Relaxed structures from a DFT study of Ir on Rh's site at the 1/2⟨110⟩ 60° dislocation in Rh (Fm-3m)

They can include metastable forms and reference structures, such as a clean host or a free molecule. Learned potentials proposed many of the starting structures, and made any amorphous part.

The defect in the dipole's cell (IrRh629), relaxed in PBEsol with the first 426 atoms held:
630
Lattice="40.6923 0 -0.6684 1.2043 26.2167 0.6924 0 0 8.0214" pbc="T T T"
Rh 39.639 9.877 -0.299
Rh 22.783 5.244 -0.15
Rh 38.204 7.618 -0.202
Rh 35.098 9.699 -0.171
Rh 36.579 11.949 -0.233
Rh 33.828 0.95 -0.06
Rh 30.61 3.037 -0.112
Rh 35.337 3.162 -0.056
Rh 27.461 5.187 -0.125
Rh 32.133 5.243 -0.098
Rh 36.815 5.379 -0.078
Rh 24.398 7.395 -0.107
Rh 29.011 7.377 -0.102
Rh 19.806 7.525 -0.113
Rh 33.62 7.463 -0.122
Rh 25.966 9.565 -0.075
Rh 30.534 9.587 -0.102
Rh 21.406 9.667 -0.066
Rh 32.038 11.811 -0.119
Rh 38.6 1.124 0.007
Rh 40.088 3.338 0.003
Rh 2.021 7.829 0.24
Rh 0.868 5.543 0.703
Rh 36.815 22.917 0.705
Rh 38.303 25.131 0.701
Rh 2.701 1.299 0.774
Rh 40.088 20.876 0.786
Rh 41.566 23.092 0.764
Rh 7.524 1.367 0.937
Rh 4.237 3.482 0.891
Rh 40.325 14.306 0.942
Rh 38.699 18.637 0.91
Rh 12.33 1.321 1.006
Rh 9.119 3.534 1.036
Rh 40.47 7.722 1.049
Rh 38.845 12.043 1.031
Rh 37.264 16.377 1.008
Rh 13.991 3.427 1.091
Rh 5.761 5.64 1.101
Rh 37.373 9.78 1.11
Rh 35.793 14.118 1.095
Rh 25.124 5.201 1.198
Rh 29.797 5.202 1.227
Rh 20.435 5.313 1.179
Rh 34.471 5.305 1.249
Rh 15.682 5.508 1.171
Rh 10.679 5.668 1.161
Rh 22.096 7.448 1.227
Rh 26.704 7.371 1.234
Rh 31.317 7.41 1.23
Rh 35.918 7.533 1.186
Rh 17.535 7.624 1.223
Rh 13.092 7.872 1.235
Rh 32.817 9.634 1.207
Rh 34.31 11.87 1.167
Rh 36.211 1.033 1.312
Rh 32.972 3.09 1.255
Rh 37.709 3.246 1.306
Rh 39.172 5.462 1.281
Rh 8.712 7.89 1.279
Rh 23.683 9.601 1.267
Rh 28.251 9.561 1.252
Rh 19.139 9.757 1.275
Rh 14.644 9.988 1.295
Rh 10.167 10.113 1.344
Rh 16.198 12.118 1.341
Rh 4.257 7.856 1.431
Rh 5.706 10.07 1.444
Rh 7.198 12.293 1.428
Rh 11.697 12.292 1.371
Rh 13.247 14.443 1.402
Rh 8.709 14.504 1.432
Rh 14.805 16.59 1.442
Rh 2.382 25.305 1.436
Rh 2.685 12.212 1.54
Rh 4.172 14.444 1.496
Rh 1.112 16.556 1.548
Rh 5.676 16.668 1.478
Rh 10.244 16.691 1.451
Rh 2.59 18.792 1.498
Rh 7.199 18.879 1.478
Rh 11.812 18.861 1.483
Rh 4.077 21.012 1.474
Rh 13.427 21.012 1.526
Rh 8.749 21.069 1.501
Rh 5.6 23.218 1.488
Rh 7.151 25.407 1.544
Rh 1.209 9.975 1.613
Rh 15.054 23.141 1.586
Rh 10.326 23.24 1.551
Rh 11.919 25.398 1.622
Rh 35.906 25.035 1.999
Rh 0.304 1.219 2.051
Rh 1.797 3.434 2.077
Rh 37.731 20.793 2.1
Rh 39.194 23.009 2.075
Rh 40.692 25.222 2.07
Rh 5.11 1.342 2.204
Rh 40.986 18.722 2.196
Rh 9.931 1.367 2.315
Rh 6.673 3.512 2.323
Rh 3.327 5.594 2.303
Rh 41.111 12.137 2.288
Rh 39.531 16.474 2.272
Rh 36.434 18.532 2.334
Rh 14.732 1.227 2.363
Rh 16.392 3.313 2.441
Rh 11.568 3.517 2.406
Rh 39.639 9.877 2.374
Rh 36.579 11.949 2.441
Rh 38.059 14.212 2.351
Rh 22.783 5.244 2.524
Rh 27.461 5.187 2.549
Rh 18.073 5.403 2.511
Rh 13.223 5.612 2.504
Rh 8.193 5.663 2.482
Rh 38.204 7.618 2.472
Rh 35.098 9.699 2.502
Rh 33.828 0.95 2.613
Rh 30.61 3.037 2.562
Rh 35.337 3.162 2.617
Rh 32.133 5.243 2.576
Rh 36.815 5.379 2.596
Rh 24.398 7.395 2.567
Rh 29.011 7.377 2.572
Rh 19.806 7.525 2.561
Rh 33.62 7.463 2.552
Rh 15.296 7.746 2.563
Rh 10.905 7.923 2.589
Rh 25.966 9.565 2.599
Rh 30.534 9.587 2.572
Rh 21.406 9.667 2.608
Rh 16.886 9.868 2.619
Rh 32.038 11.811 2.554
Rh 38.6 1.124 2.681
Rh 40.088 3.338 2.677
Rh 6.492 7.859 2.666
Rh 7.936 10.096 2.723
Rh 12.404 10.082 2.652
Rh 18.446 12.002 2.666
Rh 13.949 12.223 2.691
Rh 9.446 12.31 2.731
Rh 15.511 14.36 2.73
Rh 4.946 12.263 2.812
Rh 6.442 14.485 2.795
Rh 10.978 14.492 2.751
Rh 3.393 16.621 2.843
Rh 7.96 16.694 2.798
Rh 12.528 16.655 2.783
Rh 4.893 18.845 2.82
Rh 14.114 18.809 2.823
Rh 9.506 18.885 2.816
Rh 1.739 20.95 2.801
Rh 6.413 21.054 2.822
Rh 3.238 23.165 2.794
Rh 4.764 25.371 2.82
Rh 2.021 7.829 2.913
Rh 3.464 10.04 2.855
Rh 1.901 14.385 2.884
Rh 11.086 21.055 2.852
Rh 7.963 23.243 2.859
Rh 12.687 23.206 2.908
Rh 9.538 25.418 2.928
Rh 14.3 25.339 2.979
Rh 2.701 1.299 3.447
Rh 0.868 5.543 3.376
Rh 36.815 22.917 3.379
Rh 41.566 23.092 3.438
Rh 38.303 25.131 3.375
Rh 40.088 20.876 3.459
Rh 7.524 1.367 3.611
Rh 4.237 3.482 3.565
Rh 40.325 14.306 3.616
Rh 38.699 18.637 3.584
Rh 12.33 1.321 3.679
Rh 9.119 3.534 3.71
Rh 40.47 7.722 3.722
Rh 38.845 12.043 3.705
Rh 37.264 16.377 3.682
Rh 13.991 3.427 3.765
Rh 15.682 5.508 3.845
Rh 5.761 5.64 3.775
Rh 10.679 5.668 3.835
Rh 37.373 9.78 3.784
Rh 34.31 11.87 3.84
Rh 35.793 14.118 3.769
Rh 32.972 3.09 3.929
Rh 25.124 5.201 3.871
Rh 29.797 5.202 3.901
Rh 20.435 5.313 3.852
Rh 34.471 5.305 3.923
Rh 22.096 7.448 3.901
Rh 26.704 7.371 3.908
Rh 31.317 7.41 3.904
Rh 35.918 7.533 3.86
Rh 17.535 7.624 3.897
Rh 13.092 7.872 3.909
Rh 23.683 9.601 3.941
Rh 28.251 9.561 3.926
Rh 32.817 9.634 3.881
Rh 19.139 9.757 3.949
Rh 36.211 1.033 3.985
Rh 37.709 3.246 3.98
Rh 39.172 5.462 3.955
Rh 8.712 7.89 3.953
Rh 14.644 9.988 3.969
Rh 10.167 10.113 4.018
Rh 16.198 12.118 4.015
Rh 11.697 12.292 4.044
Rh 4.257 7.856 4.105
Rh 5.706 10.07 4.117
Rh 7.198 12.293 4.102
Rh 13.247 14.443 4.076
Rh 8.709 14.504 4.106
Rh 14.805 16.59 4.116
Rh 10.244 16.691 4.125
Rh 4.077 21.012 4.148
Rh 2.382 25.305 4.11
Rh 2.685 12.212 4.213
Rh 4.172 14.444 4.17
Rh 1.112 16.556 4.222
Rh 5.676 16.668 4.152
Rh 2.59 18.792 4.172
Rh 7.199 18.879 4.152
Rh 11.812 18.861 4.156
Rh 13.427 21.012 4.2
Rh 8.749 21.069 4.175
Rh 5.6 23.218 4.161
Rh 10.326 23.24 4.225
Rh 7.151 25.407 4.217
Rh 1.209 9.975 4.286
Rh 15.054 23.141 4.26
Rh 11.919 25.398 4.295
Rh 0.304 1.219 4.725
Rh 39.194 23.009 4.749
Rh 35.906 25.035 4.672
Rh 40.692 25.222 4.744
Rh 1.797 3.434 4.751
Rh 37.731 20.793 4.774
Rh 5.11 1.342 4.877
Rh 39.531 16.474 4.946
Rh 40.986 18.722 4.87
Rh 14.732 1.227 5.036
Rh 9.931 1.367 4.989
Rh 6.672 3.512 4.996
Rh 3.327 5.594 4.977
Rh 39.639 9.877 5.048
Rh 41.111 12.137 4.962
Rh 38.059 14.212 5.025
Rh 36.434 18.532 5.008
Rh 16.392 3.313 5.115
Rh 11.568 3.517 5.079
Rh 38.204 7.618 5.146
Rh 36.579 11.949 5.114
Rh 30.61 3.037 5.236
Rh 22.783 5.244 5.198
Rh 27.461 5.187 5.223
Rh 32.133 5.243 5.25
Rh 18.073 5.403 5.184
Rh 13.223 5.612 5.177
Rh 8.193 5.663 5.156
Rh 24.398 7.395 5.241
Rh 29.011 7.377 5.246
Rh 19.806 7.525 5.234
Rh 33.62 7.463 5.226
Rh 15.296 7.746 5.237
Rh 30.534 9.587 5.246
Rh 35.098 9.699 5.176
Rh 32.038 11.811 5.228
Rh 33.828 0.95 5.287
Rh 35.337 3.162 5.291
Rh 40.088 3.338 5.35
Rh 36.815 5.379 5.27
Rh 6.492 7.859 5.34
Rh 10.905 7.923 5.263
Rh 25.966 9.565 5.272
Rh 21.406 9.667 5.282
Rh 16.886 9.868 5.293
Rh 12.404 10.082 5.325
Rh 18.446 12.002 5.34
Rh 38.6 1.124 5.354
Rh 7.936 10.096 5.397
Rh 13.949 12.223 5.365
Rh 9.446 12.31 5.404
Rh 15.511 14.36 5.403
Rh 10.978 14.492 5.425
Rh 3.464 10.04 5.529
Rh 4.946 12.263 5.486
Rh 6.442 14.485 5.469
Rh 3.393 16.621 5.517
Rh 7.96 16.694 5.472
Rh 12.528 16.655 5.456
Rh 4.893 18.845 5.494
Rh 14.114 18.809 5.497
Rh 9.506 18.885 5.49
Rh 1.739 20.95 5.475
Rh 6.413 21.054 5.496
Rh 11.086 21.055 5.526
Rh 3.238 23.165 5.468
Rh 7.963 23.243 5.533
Rh 4.764 25.371 5.494
Rh 2.021 7.829 5.587
Rh 1.901 14.385 5.557
Rh 12.687 23.206 5.582
Rh 9.538 25.418 5.602
Rh 14.3 25.339 5.653
Rh 0.868 5.543 6.05
Rh 38.303 25.131 6.049
Rh 2.701 1.299 6.121
Rh 40.088 20.876 6.133
Rh 36.815 22.917 6.052
Rh 41.566 23.092 6.112
Rh 4.237 3.482 6.239
Rh 7.524 1.367 6.284
Rh 40.325 14.306 6.29
Rh 38.699 18.637 6.258
Rh 12.33 1.321 6.353
Rh 13.991 3.427 6.438
Rh 9.119 3.534 6.383
Rh 5.761 5.64 6.449
Rh 40.47 7.722 6.396
Rh 38.845 12.043 6.378
Rh 35.793 14.118 6.442
Rh 37.264 16.377 6.356
Rh 25.124 5.201 6.545
Rh 20.435 5.313 6.526
Rh 15.682 5.508 6.518
Rh 10.679 5.668 6.509
Rh 35.918 7.533 6.533
Rh 37.373 9.78 6.457
Rh 34.31 11.87 6.514
Rh 32.972 3.09 6.603
Rh 29.797 5.202 6.575
Rh 34.471 5.305 6.596
Rh 39.172 5.462 6.629
Rh 22.096 7.448 6.574
Rh 26.704 7.371 6.581
Rh 31.317 7.41 6.577
Rh 17.535 7.624 6.571
Rh 8.712 7.89 6.627
Rh 13.092 7.872 6.583
Rh 23.683 9.601 6.614
Rh 28.251 9.561 6.599
Rh 32.817 9.634 6.554
Rh 19.139 9.757 6.622
Rh 14.644 9.988 6.643
Rh 36.211 1.033 6.659
Rh 37.709 3.246 6.654
Rh 10.167 10.113 6.691
Rh 16.198 12.118 6.689
Rh 11.697 12.292 6.718
Rh 4.257 7.856 6.778
Rh 5.706 10.071 6.791
Rh 7.198 12.293 6.775
Rh 4.172 14.444 6.843
Rh 13.247 14.443 6.75
Rh 8.709 14.504 6.78
Rh 14.805 16.59 6.79
Rh 5.676 16.668 6.826
Rh 10.244 16.691 6.799
Rh 2.59 18.792 6.846
Rh 7.199 18.879 6.826
Rh 11.812 18.861 6.83
Rh 4.077 21.012 6.821
Rh 8.749 21.069 6.848
Rh 5.6 23.218 6.835
Rh 2.382 25.305 6.784
Rh 2.685 12.212 6.887
Rh 1.112 16.556 6.895
Rh 13.427 21.012 6.874
Rh 15.054 23.141 6.934
Rh 10.326 23.24 6.898
Rh 7.151 25.407 6.891
Rh 1.209 9.975 6.96
Rh 11.919 25.398 6.969
Rh 35.906 25.035 7.346
Rh 0.304 1.219 7.398
Rh 1.797 3.434 7.424
Rh 37.731 20.793 7.447
Rh 39.194 23.009 7.422
Rh 40.692 25.222 7.417
Rh 40.986 18.722 7.544
Rh 5.11 1.342 7.551
Rh 41.111 12.137 7.635
Rh 39.531 16.474 7.62
Rh 14.732 1.227 7.71
Rh 9.931 1.367 7.662
Rh 6.672 3.512 7.67
Rh 3.327 5.594 7.651
Rh 38.059 14.212 7.698
Rh 36.434 18.532 7.681
Rh 16.392 3.313 7.788
Rh 11.568 3.517 7.753
Rh 8.193 5.663 7.829
Rh 18.073 5.403 7.858
Rh 13.223 5.612 7.851
Rh 15.296 7.746 7.911
Rh 10.905 7.924 7.936
Rh 6.492 7.859 8.014
Rh 16.886 9.868 7.967
Rh 12.404 10.082 7.999
Rh 18.446 12.002 8.014
Rh 13.949 12.223 8.038
Rh 7.936 10.096 8.07
Rh 9.446 12.31 8.078
Rh 15.511 14.36 8.078
Rh 6.442 14.485 8.143
Rh 10.978 14.492 8.1
Rh 7.96 16.694 8.146
Rh 12.528 16.655 8.131
Rh 1.739 20.95 8.149
Rh 3.238 23.165 8.142
Rh 3.464 10.04 8.202
Rh 4.946 12.263 8.16
Rh 1.901 14.385 8.232
Rh 3.393 16.621 8.191
Rh 4.893 18.845 8.168
Rh 14.114 18.809 8.171
Rh 9.506 18.885 8.164
Rh 6.413 21.054 8.171
Rh 11.086 21.055 8.2
Rh 7.963 23.243 8.207
Rh 4.764 25.371 8.168
Rh 12.687 23.206 8.256
Rh 14.3 25.339 8.327
Rh 9.538 25.418 8.276
Rh 19.525 1.007 -0.282
Rh 24.292 0.861 -0.246
Rh 29.063 0.852 -0.167
Rh 25.885 3.017 -0.175
Rh 21.156 3.115 -0.211
Rh 33.526 14.042 -0.163
Rh 27.502 11.752 -0.056
Rh 29.013 13.964 -0.051
Rh 22.964 11.812 -0.026
Rh 24.513 13.964 0.006
Rh 26.042 16.143 0.033
Rh 23.108 18.374 0.141
Rh 27.494 18.369 0.1
Ir 25.554 20.596 0.216
Rh 30.448 20.616 0.277
Rh 27.091 22.725 0.339
Rh 22.222 22.826 0.286
Rh 23.884 24.935 0.37
Rh 28.692 24.894 0.44
Rh 31.974 22.773 0.486
Rh 33.51 24.955 0.603
Rh 35.343 20.711 0.673
Rh 17.131 1.115 1.041
Rh 26.675 0.84 1.122
Rh 21.911 0.917 1.07
Rh 23.523 3.051 1.141
Rh 18.78 3.205 1.115
Rh 34.189 18.426 1.138
Rh 31.448 0.885 1.229
Rh 28.248 3.014 1.191
Rh 31.265 13.992 1.238
Rh 32.746 16.215 1.196
Rh 25.233 11.764 1.299
Rh 29.768 11.771 1.255
Rh 20.7 11.895 1.32
Rh 26.764 13.947 1.32
Rh 28.272 16.162 1.328
Rh 22.261 14.03 1.36
Rh 17.765 14.254 1.384
Rh 23.806 16.172 1.4
Rh 19.323 16.386 1.431
Rh 29.716 18.398 1.387
Rh 25.296 18.343 1.467
Rh 20.91 18.506 1.489
Rh 16.404 18.732 1.49
Rh 23.019 20.641 1.543
Rh 18.142 20.852 1.539
Rh 28.008 20.594 1.568
Rh 24.656 22.737 1.639
Rh 19.824 22.94 1.609
Rh 32.883 20.66 1.748
Rh 29.54 22.744 1.727
Rh 26.284 24.894 1.735
Rh 21.483 25.026 1.687
Rh 16.688 25.246 1.659
Rh 31.101 24.913 1.847
Rh 34.414 22.82 1.972
Rh 24.292 0.861 2.428
Rh 19.525 1.007 2.392
Rh 35.002 16.279 2.438
Rh 29.061 0.85 2.506
Rh 25.885 3.017 2.499
Rh 21.157 3.115 2.463
Rh 33.526 14.042 2.511
Rh 22.964 11.812 2.647
Rh 27.501 11.752 2.618
Rh 29.013 13.963 2.623
Rh 30.504 16.185 2.608
Rh 31.952 18.399 2.621
Rh 24.513 13.964 2.68
Rh 20.013 14.137 2.71
Rh 26.042 16.143 2.708
Rh 21.565 16.264 2.756
Rh 17.071 16.499 2.776
Rh 23.111 18.379 2.819
Rh 27.496 18.363 2.776
Rh 18.674 18.631 2.828
Rh 25.543 20.591 2.886
Rh 20.537 20.745 2.879
Rh 15.778 20.943 2.871
Rh 17.433 23.049 2.935
Rh 30.45 20.615 2.951
Rh 27.102 22.73 3.02
Rh 22.228 22.825 2.959
Rh 23.883 24.936 3.044
Rh 19.083 25.137 3.01
Rh 28.69 24.892 3.113
Rh 31.976 22.772 3.16
Rh 35.343 20.711 3.347
Rh 33.511 24.956 3.276
Rh 21.91 0.92 3.744
Rh 17.132 1.115 3.715
Rh 26.675 0.841 3.795
Rh 23.523 3.051 3.815
Rh 18.78 3.205 3.789
Rh 34.19 18.425 3.811
Rh 31.448 0.885 3.903
Rh 28.248 3.014 3.864
Rh 29.769 11.771 3.929
Rh 31.265 13.993 3.912
Rh 32.746 16.215 3.87
Rh 25.233 11.763 3.972
Rh 20.7 11.895 3.994
Rh 26.764 13.944 3.994
Rh 22.262 14.031 4.033
Rh 28.273 16.159 4.002
Rh 17.765 14.254 4.057
Rh 23.806 16.173 4.073
Rh 19.323 16.386 4.105
Rh 25.3 18.34 4.14
Rh 29.717 18.397 4.06
Rh 20.91 18.507 4.162
Rh 16.404 18.731 4.163
Rh 22.999 20.641 4.22
Rh 28.022 20.593 4.243
Rh 18.14 20.852 4.213
Rh 24.648 22.742 4.316
Rh 19.824 22.939 4.283
Rh 16.688 25.246 4.332
Rh 32.889 20.661 4.423
Rh 29.542 22.746 4.401
Rh 26.28 24.893 4.408
Rh 21.484 25.025 4.361
Rh 31.103 24.914 4.521
Rh 34.415 22.821 4.646
Rh 24.292 0.861 5.101
Rh 19.525 1.007 5.065
Rh 21.156 3.115 5.137
Rh 35.002 16.28 5.112
Rh 29.061 0.85 5.18
Rh 25.885 3.017 5.172
Rh 33.526 14.042 5.185
Rh 22.964 11.812 5.321
Rh 27.502 11.752 5.292
Rh 29.013 13.963 5.297
Rh 30.504 16.185 5.282
Rh 31.952 18.4 5.295
Rh 24.513 13.964 5.354
Rh 20.013 14.137 5.383
Rh 26.042 16.145 5.381
Rh 21.565 16.264 5.429
Rh 17.071 16.499 5.449
Rh 27.496 18.364 5.446
Rh 23.112 18.379 5.489
Rh 18.673 18.631 5.501
Rh 15.777 20.943 5.545
Rh 25.544 20.597 5.57
Rh 30.449 20.616 5.623
Rh 20.536 20.745 5.554
Rh 22.228 22.824 5.635
Rh 17.433 23.049 5.609
Rh 27.105 22.733 5.681
Rh 23.883 24.937 5.717
Rh 19.083 25.137 5.683
Rh 31.975 22.773 5.833
Rh 28.691 24.893 5.788
Rh 35.342 20.711 6.021
Rh 33.511 24.956 5.95
Rh 21.911 0.917 6.418
Rh 17.131 1.115 6.388
Rh 26.675 0.84 6.47
Rh 28.248 3.014 6.538
Rh 23.523 3.051 6.489
Rh 18.781 3.205 6.462
Rh 32.746 16.215 6.544
Rh 34.189 18.426 6.485
Rh 31.448 0.885 6.577
Rh 25.233 11.764 6.646
Rh 29.769 11.771 6.603
Rh 31.265 13.992 6.586
Rh 20.7 11.895 6.668
Rh 26.764 13.947 6.668
Rh 22.261 14.031 6.707
Rh 17.765 14.254 6.731
Rh 23.806 16.173 6.747
Rh 28.272 16.162 6.676
Rh 29.715 18.4 6.735
Rh 19.323 16.386 6.779
Rh 25.298 18.345 6.814
Rh 20.91 18.506 6.835
Rh 16.404 18.732 6.837
Rh 23.024 20.641 6.898
Rh 28.009 20.598 6.92
Rh 18.142 20.852 6.888
Rh 24.656 22.739 6.993
Rh 19.824 22.939 6.957
Rh 21.483 25.026 7.035
Rh 16.688 25.246 7.006
Rh 32.883 20.661 7.096
Rh 29.542 22.746 7.075
Rh 26.285 24.895 7.082
Rh 31.102 24.914 7.195
Rh 34.414 22.82 7.321
Rh 35.002 16.279 7.786
Rh 30.504 16.186 7.955
Rh 31.952 18.399 7.969
Rh 20.013 14.137 8.057
Rh 21.565 16.263 8.103
Rh 17.071 16.499 8.123
Rh 18.674 18.631 8.175
Rh 20.539 20.745 8.227
Rh 15.777 20.943 8.219
Rh 17.432 23.049 8.283
Rh 19.083 25.137 8.357
